Relaxed structures: C2/m Al2O3(100) on C2/c CaGa4O7(100)

3 cells of Al2O3(100) on 1 of CaGa4O7(100), with [001] along [001]; the film is strained by +4.7% and +0.2% in the plane and −2.1% along its normal. The learned potential PET-MAD placed the film on the substrate, for up to three pairs of terminations. DFT then relaxed up to 6 Å on each side of the interface, with the rest of the substrate held and the rest of the film rigid, and the same atoms of each slab alone.

The interface (48 Al, 6 Ca, 24 Ga and 114 O atoms), relaxed in r2SCAN+rVV10:
192
Lattice="5.6186 0 0 0 9.1174 0 0 0 53.76" pbc="T T F"
O 4.899 3.827 7.143
O 2.088 5.289 7.14
Ga 3.526 0.882 7.839
Ga 3.261 4.104 7.809
Ga 0.452 5.013 7.811
Ga 0.716 8.23 7.836
O 5.291 0.603 7.958
O 2.583 2.342 8.015
O 5.388 6.773 8.012
O 2.481 8.51 7.958
Ca 0.81 2.077 9.476
Ca 3.62 7.039 9.48
O 0.503 4.293 9.572
O 3.313 4.824 9.572
O 4.609 2.228 10.848
O 1.799 6.889 10.847
O 2.044 0.62 10.856
Ga 4.151 3.985 10.949
Ga 1.341 5.133 10.95
O 4.853 8.497 10.858
Ga 3.769 0.753 11.483
Ga 0.96 8.365 11.484
O 2.455 3.979 11.899
O 5.265 5.138 11.899
O 3.735 0.579 13.357
O 0.925 8.538 13.357
Ga 2.346 3.775 13.765
Ga 5.156 5.342 13.765
Ga 2.084 0.574 14.263
O 4.074 3.959 14.35
O 1.265 5.158 14.35
Ga 4.893 8.544 14.263
O 1.491 2.276 14.352
O 4.3 6.841 14.352
O 5.341 0.341 15.792
Ca 5.341 2.686 15.792
Ca 2.531 6.432 15.792
O 2.531 8.776 15.792
O 3.572 2.276 17.232
O 0.989 3.959 17.235
O 3.798 5.158 17.235
O 0.763 6.841 17.232
Ga 2.979 0.574 17.321
Ga 0.17 8.544 17.321
Ga 2.717 3.775 17.82
Ga 5.526 5.342 17.82
O 1.329 0.579 18.228
O 4.138 8.538 18.228
O 2.512 3.971 19.631
O 5.35 5.057 19.651
Ga 1.306 0.705 20.121
Ga 4.1 8.321 20.111
Ga 3.674 5.104 20.52
Ga 0.881 3.923 20.57
O 0.231 8.411 20.642
O 3.209 6.839 20.687
O 0.478 2.171 20.825
O 2.999 0.517 20.868
O 4.159 4.08 21.925
O 1.503 4.848 22.011
Ca 1.498 7.17 22.166
Ca 4.395 1.887 22.341
O 5.276 6.534 23.329
O 0.061 0.24 23.489
Ga 4.54 4.867 23.531
Ga 1.698 4.022 23.652
O 0.007 3.459 24.024
O 2.63 2.407 24.113
Ga 4.597 7.987 24.125
Ga 1.6 0.876 24.167
O 2.824 8.565 24.164
O 2.885 5.333 24.315
O 4.4 7.373 25.928
O 1.502 0.879 26.063
O 4.043 1.004 26.13
Al 2.947 2.545 26.175
O 1.613 3.956 26.196
O 4.087 4.014 26.209
Al 2.768 5.402 26.167
O 1.764 7.026 26.202
Al 2.894 8.548 26.215
Al 5.58 0.971 26.995
Al 0.039 3.995 26.975
Al 0.193 7.091 26.997
O 0.028 2.475 27.907
O 0.037 5.557 27.863
O 0.067 8.592 27.932
O 2.938 5.549 28.032
O 2.871 2.464 28.051
O 2.922 8.573 28.062
Al 2.88 4.01 28.935
Al 2.875 0.971 28.991
Al 2.883 7.046 28.973
Al 0.174 2.495 29.747
O 1.311 4.025 29.741
Al 0.158 5.536 29.732
O 1.321 0.975 29.804
O 1.313 7.05 29.761
Al 0.175 8.579 29.763
O 4.412 0.972 29.911
O 4.407 4.013 29.892
O 4.412 7.048 29.908
O 5.602 2.498 31.632
O 5.602 5.537 31.632
O 5.602 8.576 31.632
Al 4.23 0.966 31.796
O 3.081 2.486 31.778
Al 4.23 4.005 31.796
O 3.081 5.525 31.778
Al 4.23 7.045 31.796
O 3.081 8.564 31.778
Al 1.511 2.485 32.566
Al 1.511 5.525 32.566
Al 1.511 8.564 32.566
O 1.455 0.967 33.484
O 1.455 4.006 33.484
O 1.455 7.045 33.484
O 4.366 0.976 33.64
O 4.366 4.015 33.64
O 4.366 7.054 33.64
Al 4.312 2.496 34.559
Al 4.312 5.535 34.559
Al 4.312 8.574 34.559
Al 1.592 0.973 35.329
O 2.741 2.493 35.345
Al 1.592 4.012 35.329
O 2.741 5.533 35.345
Al 1.592 7.052 35.329
O 2.741 8.572 35.345
O 0.221 2.487 35.492
O 0.221 5.526 35.492
O 0.221 8.565 35.492
O 1.41 0.979 37.215
O 1.41 4.018 37.215
O 1.41 7.057 37.215
O 4.508 0.966 37.361
Al 0.039 2.486 37.379
O 4.508 4.005 37.361
Al 0.039 5.525 37.379
O 4.508 7.045 37.361
Al 0.039 8.564 37.379
Al 2.938 0.966 38.149
Al 2.938 4.005 38.149
Al 2.938 7.044 38.149
O 2.882 2.486 39.067
O 2.882 5.525 39.067
O 2.882 8.564 39.067
O 0.175 2.495 39.224
O 0.175 5.535 39.224
O 0.175 8.574 39.224
Al 0.121 0.976 40.142
Al 0.121 4.016 40.142
Al 0.121 7.055 40.142
O 4.168 0.974 40.928
Al 3.02 2.493 40.912
O 4.168 4.013 40.928
Al 3.02 5.532 40.912
O 4.168 7.052 40.928
Al 3.02 8.571 40.912
O 1.648 0.967 41.076
O 1.648 4.006 41.076
O 1.648 7.045 41.076
O 2.842 2.49 42.791
O 2.842 5.529 42.791
O 2.842 8.568 42.791
O 0.347 2.486 42.915
O 0.347 5.525 42.915
O 0.347 8.564 42.915
Al 1.483 0.967 42.984
Al 1.483 4.006 42.984
Al 1.483 7.045 42.984
Al 4.39 2.488 43.671
Al 4.39 5.527 43.671
Al 4.39 8.566 43.671
O 4.353 0.968 44.57
O 4.353 4.008 44.57
O 4.353 7.047 44.57
O 1.595 0.967 44.854
O 1.595 4.006 44.854
O 1.595 7.046 44.854
Al 1.576 2.487 45.81
Al 1.576 5.526 45.81
Al 1.576 8.565 45.81
Al 4.376 0.97 46.378
Al 4.376 4.009 46.378
Al 4.376 7.048 46.378
O 3.171 2.488 46.621
O 5.59 2.488 46.598
O 3.171 5.527 46.621
O 5.59 5.527 46.598
O 3.171 8.566 46.621
O 5.59 8.566 46.598

The strained slab of C2/m Al2O3(100) alone (48 Al and 72 O atoms), relaxed in r2SCAN+rVV10:
120
Lattice="5.6186 0 0 0 9.1174 0 0 0 33.6" pbc="T T F"
O 4.089 0.97 6.531
O 4.089 4.009 6.531
O 4.089 7.049 6.531
O 1.665 0.97 6.555
O 1.665 4.009 6.555
O 1.665 7.049 6.555
Al 2.881 2.49 6.771
Al 2.881 5.529 6.771
Al 2.881 8.568 6.771
Al 0.063 0.97 7.345
Al 0.063 4.009 7.345
Al 0.063 7.048 7.345
O 0.041 2.49 8.299
O 0.041 5.529 8.299
O 0.041 8.568 8.299
O 2.902 2.49 8.576
O 2.902 5.529 8.576
O 2.902 8.568 8.576
Al 2.864 0.97 9.476
Al 2.864 4.01 9.476
Al 2.864 7.049 9.476
O 1.289 0.971 10.225
Al 0.153 2.49 10.171
O 1.289 4.01 10.225
Al 0.153 5.53 10.171
O 1.289 7.049 10.225
Al 0.153 8.569 10.171
O 4.412 0.969 10.357
O 4.412 4.008 10.357
O 4.412 7.047 10.357
O 5.606 2.495 12.078
O 5.606 5.534 12.078
O 5.606 8.573 12.078
Al 4.234 0.963 12.242
O 3.085 2.482 12.224
Al 4.234 4.002 12.242
O 3.085 5.522 12.224
Al 4.234 7.041 12.242
O 3.085 8.561 12.224
Al 1.515 2.482 13.012
Al 1.515 5.521 13.012
Al 1.515 8.56 13.012
O 1.459 0.963 13.93
O 1.459 4.002 13.93
O 1.459 7.041 13.93
O 4.37 0.972 14.087
O 4.37 4.011 14.087
O 4.37 7.051 14.087
Al 4.316 2.492 15.005
Al 4.316 5.532 15.005
Al 4.316 8.571 15.005
Al 1.596 0.97 15.775
O 2.744 2.49 15.791
Al 1.596 4.009 15.775
O 2.744 5.529 15.791
Al 1.596 7.048 15.775
O 2.744 8.568 15.791
O 0.224 2.483 15.939
O 0.224 5.522 15.939
O 0.224 8.561 15.939
O 1.414 0.975 17.661
O 1.414 4.014 17.661
O 1.414 7.053 17.661
O 4.512 0.963 17.807
Al 0.043 2.482 17.825
O 4.512 4.002 17.807
Al 0.043 5.521 17.825
O 4.512 7.041 17.807
Al 0.043 8.56 17.825
Al 2.942 0.962 18.595
Al 2.942 4.001 18.595
Al 2.942 7.041 18.595
O 2.886 2.483 19.514
O 2.886 5.522 19.514
O 2.886 8.561 19.514
O 0.179 2.492 19.67
O 0.179 5.531 19.67
O 0.179 8.57 19.67
Al 0.124 0.973 20.588
Al 0.124 4.012 20.588
Al 0.124 7.051 20.588
O 4.172 0.97 21.374
Al 3.024 2.489 21.358
O 4.172 4.009 21.374
Al 3.024 5.528 21.358
O 4.172 7.049 21.374
Al 3.024 8.568 21.358
O 1.652 0.964 21.522
O 1.652 4.003 21.522
O 1.652 7.042 21.522
O 2.846 2.486 23.237
O 2.846 5.525 23.237
O 2.846 8.564 23.237
Al 1.487 0.963 23.43
O 0.35 2.482 23.361
Al 1.487 4.002 23.43
O 0.35 5.522 23.361
Al 1.487 7.041 23.43
O 0.35 8.561 23.361
Al 4.394 2.484 24.117
Al 4.394 5.523 24.117
Al 4.394 8.562 24.117
O 4.357 0.965 25.017
O 4.357 4.004 25.017
O 4.357 7.043 25.017
O 1.599 0.964 25.301
O 1.599 4.003 25.301
O 1.599 7.042 25.301
Al 1.58 2.483 26.256
Al 1.58 5.522 26.256
Al 1.58 8.562 26.256
Al 4.38 0.966 26.824
Al 4.38 4.005 26.824
Al 4.38 7.045 26.824
O 5.594 2.484 27.044
O 5.594 5.523 27.044
O 5.594 8.562 27.044
O 3.175 2.485 27.067
O 3.175 5.524 27.067
O 3.175 8.563 27.067

The interface (48 Al, 6 Ca, 24 Ga and 114 O atoms), relaxed in r2SCAN+rVV10:
192
Lattice="5.6186 0 0 0 9.1174 0 0 0 53.76" pbc="T T F"
O 3.835 8.903 6.957
Ca 4.753 6.83 7.515
O 3.678 4.707 7.689
O 0.182 2.348 7.84
Ga 4.892 0.861 8.045
O 0.648 5.308 8.008
Ga 2.456 8.761 8.254
Ga 5.137 3.899 8.428
Ga 2.317 5.393 8.649
O 0.604 8.671 8.716
O 2.942 7.108 8.802
O 3.365 1.004 9.168
O 4.898 3.959 10.343
O 2.071 4.842 10.401
Ga 0.663 8.317 10.695
Ga 3.474 0.793 10.99
O 5.458 6.786 11.243
Ga 0.449 5.078 11.287
O 5.229 0.526 11.405
Ga 3.323 3.913 11.357
O 2.338 8.521 11.408
O 2.788 2.259 11.777
Ca 0.849 1.873 12.857
O 0.849 4.217 12.857
O 3.658 4.9 12.857
Ca 3.658 7.244 12.857
O 2.116 0.599 14.299
O 4.699 2.282 14.297
O 1.89 6.835 14.297
O 4.925 8.518 14.299
Ga 4.106 3.985 14.386
Ga 1.296 5.132 14.386
Ga 3.844 0.783 14.884
Ga 1.034 8.334 14.884
O 2.455 3.979 15.293
O 5.265 5.138 15.293
O 3.735 0.579 16.751
O 0.925 8.538 16.751
Ga 2.346 3.775 17.159
Ga 5.156 5.342 17.159
Ga 2.084 0.574 17.658
O 1.491 2.276 17.747
O 4.074 3.959 17.744
O 1.265 5.158 17.744
O 4.3 6.841 17.747
Ga 4.893 8.544 17.658
O 5.341 0.341 19.187
Ca 5.341 2.686 19.187
Ca 2.531 6.432 19.187
O 2.531 8.776 19.187
O 3.324 2.321 20.185
O 0.969 4.081 20.537
O 3.835 5.086 20.54
Ga 2.936 0.649 20.679
Ga 0.21 8.696 20.774
O 0.735 6.943 20.93
Ga 2.674 3.733 21.074
Ga 5.49 5.36 21.217
O 4.332 0.12 21.718
O 1.498 0.401 21.843
O 3.497 6.843 22.673
O 2.799 3.745 22.911
O 5.595 5.158 23.195
Ga 3.977 8.473 23.36
Ga 3.764 5.225 23.485
Ca 1.324 7.091 23.483
O 0.378 2.469 23.671
Ga 1.077 0.87 23.802
Ga 1.231 3.969 24.124
O 5.535 8.63 24.19
O 2.546 8.957 24.379
O 2.363 5.471 24.65
O 1.145 3.832 26.099
O 1.321 1.127 26.24
O 3.718 4.082 26.344
O 1.367 7.21 26.275
O 3.87 7.199 26.254
Al 2.593 8.752 26.303
O 3.785 1.175 26.351
Al 2.667 5.793 26.395
Al 2.561 2.564 26.556
Al 5.377 1.099 27.101
Al 5.307 4.064 27.125
Al 5.427 7.194 27.098
O 5.42 5.622 27.994
O 5.411 8.705 28.046
O 5.39 2.588 28.094
O 2.521 5.648 28.215
O 2.547 8.708 28.208
O 2.491 2.623 28.334
Al 2.566 7.19 29.116
Al 2.562 1.068 29.182
Al 2.562 4.162 29.191
Al 5.264 2.6 29.921
O 4.14 4.146 29.938
Al 5.293 5.651 29.887
O 4.139 7.162 29.902
Al 5.278 8.691 29.898
O 4.125 1.082 29.968
O 1.022 1.074 30.087
O 1.023 4.154 30.084
O 1.037 7.165 30.058
O 5.452 2.615 31.799
O 5.452 5.655 31.799
O 5.452 8.694 31.799
O 2.355 2.603 31.945
O 2.355 5.642 31.945
O 2.355 8.681 31.945
Al 1.206 1.083 31.963
Al 1.206 4.122 31.963
Al 1.206 7.162 31.963
Al 3.924 2.603 32.734
Al 3.924 5.642 32.734
Al 3.924 8.681 32.734
O 3.981 1.084 33.652
O 3.981 4.123 33.652
O 3.981 7.162 33.652
O 1.07 1.093 33.808
O 1.07 4.132 33.808
O 1.07 7.171 33.808
Al 1.124 2.613 34.727
Al 1.124 5.652 34.727
Al 1.124 8.691 34.727
Al 3.843 1.091 35.496
O 2.695 2.611 35.513
Al 3.843 4.13 35.496
O 2.695 5.65 35.513
Al 3.843 7.169 35.496
O 2.695 8.689 35.513
O 5.215 2.604 35.66
O 5.215 5.643 35.66
O 5.215 8.682 35.66
O 4.025 1.096 37.383
O 4.025 4.135 37.383
O 4.025 7.174 37.383
O 0.927 1.084 37.529
Al 5.397 2.603 37.547
O 0.927 4.123 37.529
Al 5.397 5.642 37.547
O 0.927 7.162 37.529
Al 5.397 8.681 37.547
Al 2.497 1.083 38.317
Al 2.497 4.122 38.317
Al 2.497 7.161 38.317
O 2.553 2.603 39.235
O 2.553 5.643 39.235
O 2.553 8.682 39.235
O 5.261 2.613 39.391
O 5.261 5.652 39.391
O 5.261 8.691 39.391
Al 5.315 1.094 40.31
Al 5.315 4.133 40.31
Al 5.315 7.172 40.31
O 1.267 1.091 41.096
Al 2.416 2.61 41.079
O 1.267 4.13 41.096
Al 2.416 5.649 41.079
O 1.267 7.169 41.096
Al 2.416 8.688 41.079
O 3.787 1.084 41.243
O 3.787 4.123 41.243
O 3.787 7.163 41.243
O 2.593 2.607 42.959
O 2.593 5.646 42.959
O 2.593 8.685 42.959
O 5.089 2.603 43.083
O 5.089 5.642 43.083
O 5.089 8.682 43.083
Al 3.953 1.084 43.152
Al 3.953 4.123 43.152
Al 3.953 7.162 43.152
Al 1.046 2.605 43.839
Al 1.046 5.644 43.839
Al 1.046 8.683 43.839
O 1.083 1.086 44.738
O 1.083 4.125 44.738
O 1.083 7.164 44.738
O 3.841 1.084 45.022
O 3.841 4.123 45.022
O 3.841 7.163 45.022
Al 3.86 2.604 45.977
Al 3.86 5.643 45.977
Al 3.86 8.682 45.977
Al 1.06 1.087 46.545
Al 1.06 4.126 46.545
Al 1.06 7.166 46.545
O 2.264 2.605 46.789
O 5.464 2.605 46.766
O 2.264 5.644 46.789
O 5.464 5.644 46.766
O 2.264 8.684 46.789
O 5.464 8.683 46.766

The interface (48 Al, 6 Ca, 24 Ga and 114 O atoms), relaxed in r2SCAN+rVV10:
192
Lattice="5.6186 0 0 0 9.1174 0 0 0 53.76" pbc="T T F"
O 0.359 2.425 6.954
O 3.305 3.755 7.183
O 3.194 6.719 7.187
O 0.503 5.357 7.255
Ga 5.423 0.906 7.489
Ga 5.05 3.954 7.465
Ga 2.259 5.162 7.498
Ga 2.644 8.156 7.943
O 3.706 0.561 8.029
O 0.818 8.608 8.01
O 4.979 3.868 9.479
O 2.172 5.159 9.489
Ga 3.534 0.886 9.888
Ga 0.611 8.246 9.863
O 2.492 8.408 10.061
Ga 3.33 4.003 10.31
Ga 0.511 5.066 10.283
O 5.244 0.56 10.46
O 2.678 2.291 10.55
O 5.484 6.773 10.527
Ca 0.849 1.873 11.89
O 0.849 4.217 11.89
O 3.658 4.9 11.89
Ca 3.658 7.244 11.89
O 2.116 0.599 13.332
O 4.699 2.282 13.33
O 1.89 6.835 13.33
O 4.925 8.518 13.332
Ga 4.106 3.985 13.419
Ga 1.296 5.132 13.419
Ga 3.844 0.783 13.917
Ga 1.034 8.334 13.917
O 2.455 3.979 14.325
O 5.265 5.138 14.325
O 3.735 0.579 15.784
O 0.925 8.538 15.784
Ga 2.346 3.775 16.192
Ga 5.156 5.342 16.192
Ga 2.084 0.574 16.69
Ga 4.893 8.544 16.69
O 1.491 2.276 16.779
O 4.074 3.959 16.777
O 1.265 5.158 16.777
O 4.3 6.841 16.779
O 5.341 0.341 18.219
Ca 5.341 2.686 18.219
Ca 2.531 6.432 18.219
O 2.531 8.776 18.219
O 0.715 6.845 19.574
Ga 2.919 0.586 19.738
O 3.545 2.267 19.655
O 1.008 3.948 19.689
O 3.811 5.156 19.697
Ga 0.098 8.519 19.735
Ga 2.735 3.777 20.289
Ga 5.552 5.344 20.252
O 1.286 0.494 20.669
O 4.082 8.58 20.679
O 5.608 5.352 22.106
O 2.73 3.857 22.161
Ga 1.074 0.721 22.503
Ga 3.854 8.393 22.525
O 0.261 2.263 22.959
O 2.785 0.64 23.145
Ga 0.869 3.959 23.142
O 3.009 6.877 23.077
O 5.575 8.523 23.14
Ga 3.68 5.19 23.185
Ca 3.854 2.462 23.917
Ca 0.827 6.637 23.912
O 4.97 4.505 24.313
O 2.14 4.589 24.418
O 3.473 2.827 26.213
Al 2.186 4.547 26.242
O 0.926 6.255 26.248
O 1.005 2.915 26.324
O 3.391 6.16 26.311
O 0.995 9.094 26.322
O 3.435 9.096 26.305
Al 2.183 1.452 26.572
Al 2.25 7.628 26.593
Al 5.03 2.995 27.094
Al 4.977 6.083 27.093
Al 5.017 9.095 27.136
O 4.982 4.538 27.998
O 4.998 1.491 28.079
O 4.977 7.586 28.084
O 2.221 4.538 28.162
O 2.238 1.481 28.359
O 2.22 7.599 28.373
Al 2.189 3.055 29.154
Al 2.194 6.019 29.159
Al 2.193 9.102 29.287
Al 5.106 1.506 29.926
O 0.622 3.042 29.943
Al 5.085 4.539 29.901
O 0.624 6.034 29.943
Al 5.109 7.572 29.927
O 0.615 9.1 30.013
O 3.726 3.044 30.082
O 3.729 6.029 30.084
O 3.75 9.098 30.122
O 4.927 1.504 31.82
O 4.927 4.543 31.82
O 4.927 7.582 31.82
O 2.406 1.492 31.966
Al 3.555 3.011 31.984
O 2.406 4.531 31.966
Al 3.555 6.05 31.984
O 2.406 7.57 31.966
Al 3.555 9.089 31.984
Al 0.837 1.491 32.754
Al 0.837 4.53 32.754
Al 0.837 7.569 32.754
O 0.78 3.012 33.673
O 0.78 6.051 33.673
O 0.78 9.09 33.673
O 3.691 3.021 33.829
O 3.691 6.06 33.829
O 3.691 9.099 33.829
Al 3.637 1.502 34.747
Al 3.637 4.541 34.747
Al 3.637 7.58 34.747
O 2.066 1.499 35.533
Al 0.918 3.018 35.517
O 2.066 4.538 35.533
Al 0.918 6.057 35.517
O 2.066 7.577 35.533
Al 0.918 9.097 35.517
O 5.165 1.492 35.681
O 5.165 4.532 35.681
O 5.165 7.571 35.681
O 0.736 3.024 37.403
O 0.736 6.063 37.403
O 0.736 9.102 37.403
O 3.834 3.011 37.549
O 3.834 6.05 37.549
O 3.834 9.09 37.549
Al 4.983 1.492 37.567
Al 4.983 4.531 37.567
Al 4.983 7.57 37.567
Al 2.264 3.011 38.337
Al 2.264 6.05 38.337
Al 2.264 9.089 38.337
O 2.208 1.492 39.256
O 2.208 4.531 39.256
O 2.208 7.57 39.256
O 5.119 1.501 39.412
O 5.119 4.54 39.412
O 5.119 7.58 39.412
Al 5.065 3.021 40.33
Al 5.065 6.061 40.33
Al 5.065 9.1 40.33
Al 2.345 1.499 41.1
O 3.494 3.019 41.116
Al 2.345 4.538 41.1
O 3.494 6.058 41.116
Al 2.345 7.577 41.1
O 3.494 9.097 41.116
O 0.973 3.012 41.264
O 0.973 6.051 41.264
O 0.973 9.09 41.264
O 2.168 1.496 42.979
O 2.168 4.535 42.979
O 2.168 7.574 42.979
O 5.291 1.492 43.103
O 5.291 4.531 43.103
O 5.291 7.57 43.103
Al 0.808 3.012 43.172
Al 0.808 6.051 43.172
Al 0.808 9.09 43.172
Al 3.715 1.494 43.86
Al 3.715 4.533 43.86
Al 3.715 7.572 43.86
O 3.678 3.013 44.759
O 3.678 6.053 44.759
O 3.678 9.092 44.759
O 0.92 3.012 45.043
O 0.92 6.051 45.043
O 0.92 9.091 45.043
Al 0.901 1.493 45.998
Al 0.901 4.532 45.998
Al 0.901 7.571 45.998
Al 3.701 3.015 46.566
Al 3.701 6.054 46.566
Al 3.701 9.093 46.566
O 2.497 1.494 46.809
O 4.915 1.494 46.786
O 2.497 4.533 46.809
O 4.915 4.533 46.786
O 2.497 7.572 46.809
O 4.915 7.572 46.786
